Relaxed surfaces of ZnGeN2 (Pca21)

Miller indices refer to the conventional cell with roughly a = 5.4 Å, b = 6.4 Å, c = 10.4 Å. A slab's termination, or an adsorbate's site, needn't be the most stable one. Unless it was free, the lattice is the bulk crystal's, which may come from another functional.

A (010) slab (16 Ge, 32 N and 16 Zn atoms), relaxed in r2SCAN:
64
Lattice="5.435 0 0 0 10.3698 0 0 0 25.3949" pbc="T T F"
N 1.278 0.569 6.864
N 1.439 5.754 6.864
Zn 1.571 2.419 7.165
N 3.289 3.355 7.204
Zn 1.146 7.603 7.165
N 4.863 8.54 7.204
Ge 2.996 5.113 7.338
Ge 5.156 10.298 7.338
Zn 2.208 0 8.595
N 4.064 0.761 8.568
Zn 0.51 5.185 8.595
N 4.088 5.946 8.568
Ge 4.144 2.626 8.662
Ge 4.009 7.811 8.662
N 0.473 3.172 8.761
N 2.245 8.357 8.761
N 3.184 3.17 10.186
N 4.968 8.355 10.186
Zn 4.91 0.015 10.316
Ge 1.411 2.607 10.276
Zn 3.242 5.2 10.316
Ge 1.307 7.792 10.276
N 1.376 0.745 10.365
N 1.341 5.93 10.365
N 0.604 3.332 11.782
N 2.113 8.517 11.782
Ge 2.17 0.009 11.876
Zn 4.127 2.605 11.892
Ge 0.547 5.194 11.876
Zn 4.026 7.79 11.892
N 3.947 0.57 12.002
N 4.206 5.755 12.002
N 1.229 0.57 13.393
N 1.488 5.755 13.393
Ge 4.888 0.009 13.519
Zn 1.409 2.605 13.503
Ge 3.265 5.194 13.519
Zn 1.308 7.79 13.503
N 3.322 3.332 13.612
N 4.831 8.517 13.612
N 4.094 0.745 15.03
N 4.059 5.93 15.03
Zn 2.193 0.015 15.079
Ge 4.128 2.607 15.119
Zn 0.525 5.2 15.079
Ge 4.024 7.792 15.119
N 0.467 3.17 15.209
N 2.251 8.355 15.209
N 3.19 3.172 16.634
N 4.962 8.357 16.634
Ge 1.426 2.626 16.733
Ge 1.291 7.811 16.733
Zn 4.925 0 16.8
N 1.347 0.761 16.827
Zn 3.227 5.185 16.8
N 1.371 5.946 16.827
Ge 0.279 5.113 18.056
Ge 2.439 10.298 18.056
Zn 4.289 2.419 18.23
N 0.572 3.355 18.191
Zn 3.864 7.603 18.23
N 2.146 8.54 18.191
N 3.996 0.569 18.531
N 4.157 5.754 18.531

A (110) slab (24 Ge, 48 N and 24 Zn atoms), relaxed in r2SCAN:
96
Lattice="8.4217 0 0 0 10.3698 0 0 0 26.1649" pbc="T T F"
N 5.704 2.005 6.89
Zn 6.113 0.201 7.09
N 7.796 9.742 7.305
Zn 7.404 2.663 7.45
N 7.641 4.608 7.517
Zn 7.768 7.89 7.555
N 1.031 6.982 7.949
N 2.898 1.995 8.129
Ge 0.756 5.246 8.116
Ge 4.636 2.605 8.211
Zn 2.958 0.107 8.269
N 4.713 4.43 8.441
N 4.731 9.63 8.465
Ge 6.337 5.116 8.745
N 6.316 7.01 8.693
Ge 4.751 7.86 8.757
Ge 8.319 10.347 8.926
N 0.017 1.849 9.012
Ge 1.7 2.529 9.374
N 1.647 4.401 9.429
N 1.588 9.616 9.384
Ge 1.682 7.776 9.472
N 3.428 7.167 9.746
Zn 3.491 5.106 9.793
N 5.288 1.89 9.954
Ge 5.389 0.068 10.107
N 7.126 9.806 10.336
Zn 7.123 2.589 10.423
N 6.968 4.65 10.489
Zn 7.143 7.798 10.561
Zn 0.446 5.174 10.949
N 0.624 7.206 10.903
N 2.203 2.01 11.12
Zn 2.335 10.367 11.147
Zn 4.135 2.593 11.431
N 4.279 9.805 11.487
Zn 4.111 7.787 11.643
N 4.13 4.628 11.685
Ge 5.895 5.178 11.913
N 5.954 7.049 12.029
Zn 7.803 0.002 12.153
N 7.816 2.029 12.281
Ge 1.152 2.585 12.526
N 1.238 4.446 12.63
Ge 1.133 7.778 12.608
N 1.206 9.635 12.653
Ge 2.913 5.184 12.972
N 2.801 7.048 12.965
Ge 4.815 0 13.193
N 4.927 1.863 13.2
N 6.522 4.45 13.512
N 6.49 9.631 13.535
Ge 6.594 2.593 13.557
Ge 6.576 7.769 13.639
N 8.334 7.214 13.884
Zn 8.346 5.187 14.012
N 1.774 1.864 14.136
Ge 1.833 10.363 14.252
Zn 3.617 2.602 14.522
N 3.598 9.813 14.48
N 3.448 4.62 14.678
Zn 3.593 7.778 14.734
Zn 5.393 5.182 15.018
N 5.525 7.195 15.045
Zn 7.281 10.359 15.216
N 7.104 2.022 15.262
Zn 0.585 2.613 15.604
Zn 0.605 7.774 15.742
N 0.76 9.835 15.675
N 0.601 4.621 15.829
Ge 2.338 5.253 16.058
N 2.44 7.075 16.211
N 4.3 1.982 16.419
Zn 4.237 10.291 16.372
Ge 6.046 2.591 16.693
N 6.081 9.586 16.736
N 6.14 4.431 16.781
Ge 6.027 7.714 16.791
Ge 7.83 5.162 17.239
N 7.711 7.034 17.153
Ge 2.977 2.675 17.408
Ge 1.391 10.3 17.42
N 1.412 1.826 17.472
N 2.997 4.445 17.7
N 3.015 9.615 17.724
Zn 4.77 5.292 17.896
Ge 6.972 0.061 18.049
N 4.829 7.18 18.036
Ge 3.091 7.79 17.954
N 6.696 1.797 18.216
Zn 8.381 2.705 18.609
N 0.087 9.793 18.648
Zn 0.324 7.848 18.715
N 8.353 4.557 18.86
Zn 1.614 5.386 19.075
N 2.024 7.189 19.274

A (100) slab (16 Ge, 32 N and 16 Zn atoms), relaxed in r2SCAN:
64
Lattice="6.4332 0 0 0 10.3698 0 0 0 23.9316" pbc="T T F"
N 0.713 7.233 6.837
N 4.083 7.066 7.152
Zn 2.358 8.135 7.231
Zn 0.863 5.445 7.279
Ge 4.028 5.35 7.379
N 5.581 4.397 7.672
Ge 5.713 7.845 7.726
N 2.504 9.995 7.701
N 5.548 9.645 7.896
N 2.504 4.532 7.988
Zn 2.422 2.52 8.1
Ge 5.594 2.668 8.186
Ge 4.004 10.248 8.615
Zn 0.826 10.262 8.593
N 4.124 1.828 8.679
N 0.693 2.004 8.828
N 5.736 7.191 9.609
Ge 2.398 5.179 9.869
Zn 5.653 5.251 9.907
N 2.329 6.973 9.92
Zn 4.035 7.769 10.517
N 3.945 9.795 10.495
N 0.885 4.39 10.587
Ge 0.804 7.742 10.553
N 0.905 9.597 10.618
Ge 0.81 2.539 10.666
Zn 4.034 2.528 10.714
N 3.941 4.559 10.715
N 2.315 1.81 11.4
Ge 2.418 10.308 11.392
Zn 5.644 10.319 11.392
N 5.754 1.976 11.569
N 0.679 7.161 12.363
Zn 0.789 5.134 12.54
Ge 4.015 5.123 12.539
N 4.118 6.995 12.532
Zn 2.399 7.713 13.218
N 2.492 9.743 13.216
N 5.529 4.412 13.313
Ge 5.623 7.724 13.265
N 5.548 9.575 13.344
Zn 2.398 2.584 13.415
Ge 5.63 2.557 13.378
N 2.488 4.61 13.437
Zn 0.781 0.066 14.024
N 4.104 1.789 14.012
Ge 4.035 10.364 14.063
N 0.697 2.006 14.323
N 5.741 7.189 15.104
Ge 2.429 5.063 15.317
Zn 5.607 5.077 15.339
N 2.31 7.013 15.252
Ge 0.839 7.853 15.746
Zn 4.011 7.705 15.831
N 3.93 9.717 15.944
N 0.885 4.46 16.036
Ge 0.72 2.661 16.206
N 3.929 4.81 16.231
N 0.852 9.582 16.26
Ge 2.406 0.165 16.553
Zn 5.57 0.26 16.653
Zn 4.075 2.95 16.701
N 2.35 1.881 16.78
N 5.72 2.048 17.095

A (101) slab (24 Ge, 48 N and 24 Zn atoms), relaxed in r2SCAN with the first 38 atoms held:
96
Lattice="6.4332 0 0 0 11.7077 0 0 0 27.9559" pbc="T T F"
Ge 2.41 8.175 11.344
Zn 5.634 8.161 11.358
Zn 2.406 4.981 11.85
Ge 5.633 4.982 11.843
Ge 0.8 10.865 11.789
Zn 4.027 10.869 11.784
N 2.309 9.85 12.161
Ge 2.41 1.825 12.291
Zn 5.634 1.829 12.272
N 5.735 9.923 12.368
N 0.904 0.799 12.662
N 5.53 6.634 12.696
N 2.511 6.855 12.658
N 3.922 0.893 12.865
N 5.735 3.661 13.146
N 2.309 3.45 13.204
Zn 0.799 6.9 13.765
Ge 4.023 6.914 13.751
Ge 0.8 3.721 14.25
Zn 2.406 9.608 14.191
Ge 5.633 9.603 14.196
Zn 4.027 3.72 14.256
N 4.124 8.589 14.567
Zn 0.799 0.567 14.679
Ge 4.023 0.564 14.698
N 0.698 8.661 14.775
N 0.904 5.373 15.103
N 3.922 5.594 15.065
N 5.53 11.245 15.069
N 2.511 11.339 15.272
N 4.124 2.188 15.611
N 0.698 2.4 15.553
Zn 5.634 5.638 16.172
Ge 2.41 5.652 16.158
Ge 0.8 8.342 16.603
Zn 4.027 8.346 16.598
Zn 2.406 2.458 16.663
Ge 5.633 2.459 16.657
Ge 6.094 7.656 7.098
Zn 4.024 1.57 7.228
N 2.365 0.704 7.278
Ge 0.884 1.609 7.297
Ge 2.469 4.415 7.284
Zn 2.275 7.581 7.37
N 5.748 0.805 7.564
N 0.893 3.404 7.719
Zn 5.639 4.362 7.752
N 2.553 9.333 7.849
N 5.55 9.138 7.919
N 3.938 3.439 8.042
N 2.309 5.942 8.415
N 5.72 6.216 8.35
Zn 0.854 9.515 8.825
Ge 4.035 9.413 8.887
Zn 2.42 0.332 9.295
Ge 5.621 0.383 9.367
Ge 0.784 6.252 9.483
Zn 4.037 6.291 9.464
N 4.12 11.094 9.756
Zn 0.808 3.077 9.875
Ge 4.011 3.085 9.901
N 0.702 11.189 9.955
N 5.53 2.056 10.257
N 0.898 7.901 10.306
N 3.936 8.12 10.293
N 2.502 2.142 10.444
N 0.7 4.896 10.741
N 4.122 4.714 10.799
N 2.306 7.33 16.934
Ge 2.403 11.02 17.124
Zn 5.634 11.022 17.114
N 5.738 7.39 17.218
N 2.525 4.287 17.421
N 5.53 4.105 17.495
N 0.889 10.019 17.48
N 3.924 10.133 17.713
N 5.745 1.163 18.019
N 2.354 0.953 18.085
Zn 0.869 4.481 18.417
Ge 4.001 4.487 18.509
Zn 4.038 1.513 18.971
Ge 5.59 6.998 19.105
Ge 0.829 1.255 19.163
N 4.022 6.08 19.343
Ge 3.855 9.276 19.356
Zn 0.745 9.468 19.444
Zn 2.241 6.857 19.687
N 0.479 5.873 19.779
N 5.462 8.687 19.885
N 1.049 2.918 19.999
N 4.061 3.25 19.961
N 2.374 8.797 20.151
Zn 5.901 4.135 20.441
Ge 2.521 3.463 21.097
N 4.286 0.116 21.227
N 4.399 11.691 22.308
